Relaxed surfaces of TiNi2Pt (Cmcm)

Miller indices refer to the conventional cell with roughly a = 5.3 Å, b = 9.0 Å, c = 4.3 Å. A slab's termination, or an adsorbate's site, needn't be the most stable one. Unless it was free, the lattice is the bulk crystal's, which may come from another functional.

A (001) slab (12 Ni, 6 Pt and 6 Ti atoms), relaxed in r2SCAN:
24
Lattice="5.2337 0 0 -2.5724 4.5579 0 0 0 25.3205" pbc="T T F"
Ni 0.004 1.446 7.415
Pt 2.666 1.499 7.361
Ni 1.404 3.844 7.415
Ti -1.316 3.824 7.462
Ti 3.983 0.73 9.448
Ni 1.282 0.768 9.478
Pt 0.057 3.023 9.49
Ni 2.622 3.064 9.478
Ni 0.053 1.494 11.606
Pt 2.616 1.528 11.597
Ti -1.318 3.825 11.592
Ni 1.386 3.777 11.606
Ti 3.979 0.733 13.729
Ni 1.275 0.781 13.714
Pt 0.045 3.03 13.724
Ni 2.608 3.063 13.714
Ni 0.039 1.494 15.842
Pt 2.605 1.535 15.83
Ni 1.38 3.79 15.842
Ti -1.322 3.828 15.873
Ni 1.257 0.714 17.905
Ti 3.977 0.734 17.859
Ni 2.658 3.112 17.905
Pt -0.004 3.058 17.96

A (110) slab (12 Ni, 6 Pt and 6 Ti atoms), relaxed in r2SCAN:
24
Lattice="4.2482 0 0 0 5.2337 0 0 0 26.8791" pbc="T T F"
Pt 1.062 2.634 7.387
Ni 1.062 0.048 7.46
Ni 3.186 1.229 8.043
Ti 3.186 4.004 8.206
Ti 1.062 1.262 9.555
Ni 1.062 3.964 9.675
Pt 3.186 2.62 10.414
Ni 3.186 5.193 10.385
Ni 1.062 2.62 11.95
Pt 1.062 5.188 11.908
Ti 3.186 1.314 12.715
Ni 3.186 3.852 12.661
Ni 1.062 1.293 14.218
Ti 1.062 3.831 14.164
Ni 3.186 2.525 14.929
Pt 3.186 5.19 14.972
Pt 1.062 2.525 16.465
Ni 1.062 5.186 16.494
Ni 3.186 1.18 17.204
Ti 3.186 3.883 17.324
Ti 1.062 1.14 18.673
Ni 1.062 3.916 18.836
Ni 3.186 5.097 19.419
Pt 3.186 2.511 19.492

A (010) slab (12 Ni, 6 Pt and 6 Ti atoms), relaxed in r2SCAN:
24
Lattice="4.2482 0 0 0 5.2779 0 0 0 26.8372" pbc="T T F"
Ni 3.186 1.288 7.478
Ni 3.186 3.99 7.478
Pt 1.062 0 7.988
Ti 1.062 2.639 8.195
Ti 3.186 0 9.653
Pt 3.186 2.639 9.703
Ni 1.062 1.297 10.453
Ni 1.062 3.981 10.453
Ni 3.186 1.307 11.871
Ni 3.186 3.97 11.871
Ti 1.062 0 12.628
Pt 1.062 2.639 12.644
Pt 3.186 0 14.193
Ti 3.186 2.639 14.209
Ni 1.062 1.332 14.966
Ni 1.062 3.946 14.966
Ni 3.186 1.342 16.384
Ni 3.186 3.936 16.384
Pt 1.062 0 17.134
Ti 1.062 2.639 17.184
Ti 3.186 0 18.642
Pt 3.186 2.639 18.849
Ni 1.062 1.351 19.359
Ni 1.062 3.927 19.359

A (112) slab (24 Ni, 12 Pt and 12 Ti atoms), relaxed in r2SCAN:
48
Lattice="5.2337 0 0 -0.0888 10.057 0 0 0 25.6205" pbc="T T F"
Pt 2.579 0.008 7.461
Ni -0.076 10.01 7.535
Ni 1.33 4.31 7.873
Ti 3.768 4.331 7.896
Ni 1.193 8.064 8.337
Ti 3.861 8.147 8.4
Pt 5.184 2.315 8.548
Ni 2.589 2.345 8.617
Pt -0.049 6.019 9.162
Ni 2.518 5.99 9.213
Ti 1.237 0.199 9.638
Ni 3.958 0.284 9.618
Ti 1.312 3.913 10.204
Ni 3.862 3.878 10.227
Ni -0.054 8.235 10.572
Pt 2.524 8.215 10.605
Pt 2.613 1.842 11.212
Ni 5.181 1.81 11.206
Ti 3.835 6.137 11.513
Ni 1.286 6.18 11.518
Ni 1.184 9.795 12.18
Ti 3.899 9.843 12.18
Ni 2.62 4.146 12.455
Pt 5.185 4.1 12.481
Pt -0.04 7.751 13.14
Ni 2.525 7.706 13.166
Ti 1.246 2.009 13.44
Ni 3.961 2.056 13.44
Ti 1.31 5.715 14.108
Ni 3.859 5.671 14.103
Ni -0.036 10.041 14.414
Pt 2.532 10.009 14.408
Pt 2.621 3.637 15.015
Ni 5.199 3.617 15.048
Ti 3.833 7.938 15.416
Ni 1.283 7.974 15.393
Ni 1.276 1.511 16.003
Ti 3.996 1.596 15.982
Ni 2.627 5.862 16.408
Pt -0.039 5.832 16.458
Ni 2.555 9.507 17.004
Pt -0.039 9.537 17.073
Ti 1.284 3.704 17.22
Ni 3.952 3.788 17.283
Ti 1.376 7.52 17.725
Ni 3.815 7.541 17.747
Ni -0.012 1.841 18.085
Pt 2.655 1.786 18.159
